Relaxed structures from a DFT study of the etch step (*Si)3SiH + F(g) → (*Si)3Si• + HF(g) (F• taking H) on Si(111), with one H on each top Si atom

They can include metastable forms, forms that only their symmetry keeps from distorting, and reference structures, such as a clean host or a free molecule. Many lattices were held, and may come from another functional. Learned potentials proposed many of the starting structures, and made any amorphous part.

A slab (1 F, 18 H and 54 Si atoms, net moment 1 μB), relaxed in r2SCAN+rVV10 with the first 27 atoms held:
73
Lattice="11.531 0 0 -5.7655 9.9861 0 0 0 25" pbc="T T F"
H 1.922 1.11 6
H 5.765 1.11 6
H 9.609 1.11 6
H 0 4.438 6
H 3.844 4.438 6
H 7.687 4.438 6
H -1.922 7.767 6
H 1.922 7.767 6
H 5.766 7.767 6
Si 1.922 1.11 7.496
Si 5.765 1.11 7.496
Si 9.609 1.11 7.496
Si 0 4.438 7.496
Si 3.844 4.438 7.496
Si 7.687 4.438 7.496
Si -1.922 7.767 7.496
Si 1.922 7.767 7.496
Si 5.766 7.767 7.496
Si 0 0 8.28
Si 3.844 0 8.28
Si 7.687 0 8.28
Si -1.922 3.329 8.28
Si 1.922 3.329 8.28
Si 5.766 3.329 8.28
Si -3.844 6.657 8.28
Si 0 6.657 8.28
Si 3.844 6.657 8.28
Si -1.922 3.329 10.628
Si 1.92 3.329 10.632
Si 5.767 3.328 10.631
Si -3.839 6.66 10.625
Si -0.006 6.66 10.624
Si 3.843 6.658 10.632
Si -1.923 9.98 10.624
Si 1.923 9.985 10.628
Si 5.764 9.985 10.628
Si -0.001 2.217 11.414
Si 3.844 2.214 11.406
Si 7.69 2.217 11.414
Si -1.921 5.547 11.414
Si 1.917 5.551 11.409
Si 5.77 5.55 11.408
Si -3.844 8.877 11.412
Si 0.001 8.877 11.411
Si 3.844 8.876 11.42
Si -0.002 2.216 13.765
Si 3.844 2.192 13.765
Si 7.691 2.216 13.764
Si -1.921 5.548 13.764
Si 1.904 5.559 13.768
Si 5.782 5.559 13.766
Si -3.846 8.872 13.761
Si 0.001 8.871 13.759
Si 3.844 8.873 13.772
Si 3.844 4.431 14.39
Si 1.915 1.101 14.529
Si 5.775 1.101 14.527
Si 9.61 1.106 14.531
Si -0.005 4.432 14.53
Si 7.693 4.433 14.529
Si -1.922 7.767 14.524
Si 1.921 7.773 14.54
Si 5.767 7.773 14.541
H 1.92 1.1 16.023
H 5.77 1.099 16.021
H 9.61 1.112 16.025
H -0.004 4.435 16.024
H 7.692 4.436 16.023
H -1.921 7.769 16.019
H 1.902 7.776 16.031
H 5.784 7.774 16.032
H 3.829 5.373 16.648
F 3.826 6.045 17.301

A slab (1 F, 18 H and 54 Si atoms, net moment 1 μB), relaxed in r2SCAN+rVV10 with the first 27 atoms held:
73
Lattice="11.531 0 0 -5.7655 9.9861 0 0 0 25" pbc="T T F"
H 1.922 1.11 6
H 5.765 1.11 6
H 9.609 1.11 6
H 0 4.438 6
H 3.844 4.438 6
H 7.687 4.438 6
H -1.922 7.767 6
H 1.922 7.767 6
H 5.766 7.767 6
Si 1.922 1.11 7.496
Si 5.765 1.11 7.496
Si 9.609 1.11 7.496
Si 0 4.438 7.496
Si 3.844 4.438 7.496
Si 7.687 4.438 7.496
Si -1.922 7.767 7.496
Si 1.922 7.767 7.496
Si 5.766 7.767 7.496
Si 0 0 8.28
Si 3.844 0 8.28
Si 7.687 0 8.28
Si -1.922 3.329 8.28
Si 1.922 3.329 8.28
Si 5.766 3.329 8.28
Si -3.844 6.657 8.28
Si 0 6.657 8.28
Si 3.844 6.657 8.28
Si 3.844 0.011 10.638
Si 11.526 0.003 10.628
Si 1.922 3.327 10.637
Si 5.767 3.319 10.623
Si 9.609 3.322 10.628
Si 0.012 6.648 10.638
Si -3.83 6.665 10.61
Si 3.838 6.662 10.623
Si 1.916 9.981 10.629
Si 0 2.219 11.426
Si 3.845 2.236 11.446
Si 7.687 2.213 11.416
Si -1.925 5.543 11.401
Si 1.941 5.537 11.445
Si 5.767 5.548 11.355
Si -3.848 8.876 11.401
Si -0.005 8.871 11.417
Si 3.841 8.878 11.417
Si -1.955 5.539 13.742
Si 5.8 5.568 13.665
Si -3.866 8.852 13.742
Si 0.006 2.224 13.779
Si 3.851 2.211 13.808
Si 7.681 2.202 13.767
Si 1.921 5.558 13.807
Si -0.019 8.864 13.767
Si 3.827 8.88 13.768
Si 1.913 1.069 14.527
Si 5.767 1.088 14.546
Si 9.614 1.112 14.532
Si 7.649 4.425 14.506
Si -0.038 4.452 14.526
Si 5.736 7.74 14.507
Si -1.948 7.75 14.515
Si 1.908 7.778 14.546
Si 3.444 4.207 14.995
H 4.542 4.834 15.784
H 1.903 1.009 16.017
H 5.786 1.08 16.04
H 9.605 1.107 16.027
H -0.096 4.474 16.015
H 7.624 4.465 16
H -1.954 7.746 16.01
H 5.758 7.698 16
H 1.91 7.797 16.041
F 2.509 3.669 16.222

A slab (1 F, 18 H and 54 Si atoms, net moment 1 μB), relaxed in r2SCAN+rVV10 with the first 27 atoms held:
73
Lattice="11.531 0 0 -5.7655 9.9861 0 0 0 25" pbc="T T F"
H 1.922 1.11 6
H 5.765 1.11 6
H 9.609 1.11 6
H 0 4.438 6
H 3.844 4.438 6
H 7.687 4.438 6
H -1.922 7.767 6
H 1.922 7.767 6
H 5.766 7.767 6
Si 1.922 1.11 7.496
Si 5.765 1.11 7.496
Si 9.609 1.11 7.496
Si 0 4.438 7.496
Si 3.844 4.438 7.496
Si 7.687 4.438 7.496
Si -1.922 7.767 7.496
Si 1.922 7.767 7.496
Si 5.766 7.767 7.496
Si 0 0 8.28
Si 3.844 0 8.28
Si 7.687 0 8.28
Si -1.922 3.329 8.28
Si 1.922 3.329 8.28
Si 5.766 3.329 8.28
Si -3.844 6.657 8.28
Si 0 6.657 8.28
Si 3.844 6.657 8.28
Si 3.857 0.008 10.61
Si 11.524 0.006 10.622
Si 1.917 3.332 10.628
Si 5.766 3.341 10.638
Si 9.603 3.325 10.629
Si 7.689 6.648 10.623
Si 0 6.65 10.628
Si 3.842 6.656 10.636
Si 1.933 9.979 10.638
Si -0.003 2.221 11.415
Si 3.839 2.218 11.4
Si 7.683 2.215 11.417
Si -1.922 5.542 11.416
Si 1.922 5.547 11.425
Si 5.766 5.567 11.444
Si -3.842 8.877 11.353
Si -0.003 8.871 11.399
Si 3.861 8.866 11.444
Si 3.822 2.194 13.74
Si -3.807 8.898 13.663
Si -0.035 8.869 13.738
Si -0.016 2.222 13.767
Si 7.67 2.206 13.767
Si -1.928 5.529 13.768
Si 5.774 5.537 13.806
Si 1.93 5.552 13.778
Si 3.842 8.886 13.805
Si 1.894 1.084 14.506
Si 5.741 1.093 14.515
Si 9.596 1.119 14.545
Si 0.006 4.44 14.53
Si 3.835 4.397 14.526
Si 7.69 4.416 14.546
Si -1.96 7.753 14.505
Si 1.882 7.782 14.522
Si 5.363 7.532 14.992
H 6.467 8.164 15.769
H 1.916 1.04 15.999
H 5.733 1.089 16.01
H 9.598 1.137 16.039
H 3.826 4.337 16.016
H -0.003 4.435 16.025
H 7.706 4.408 16.041
H -1.986 7.796 15.998
H 1.824 7.805 16.012
F 4.434 6.999 16.225
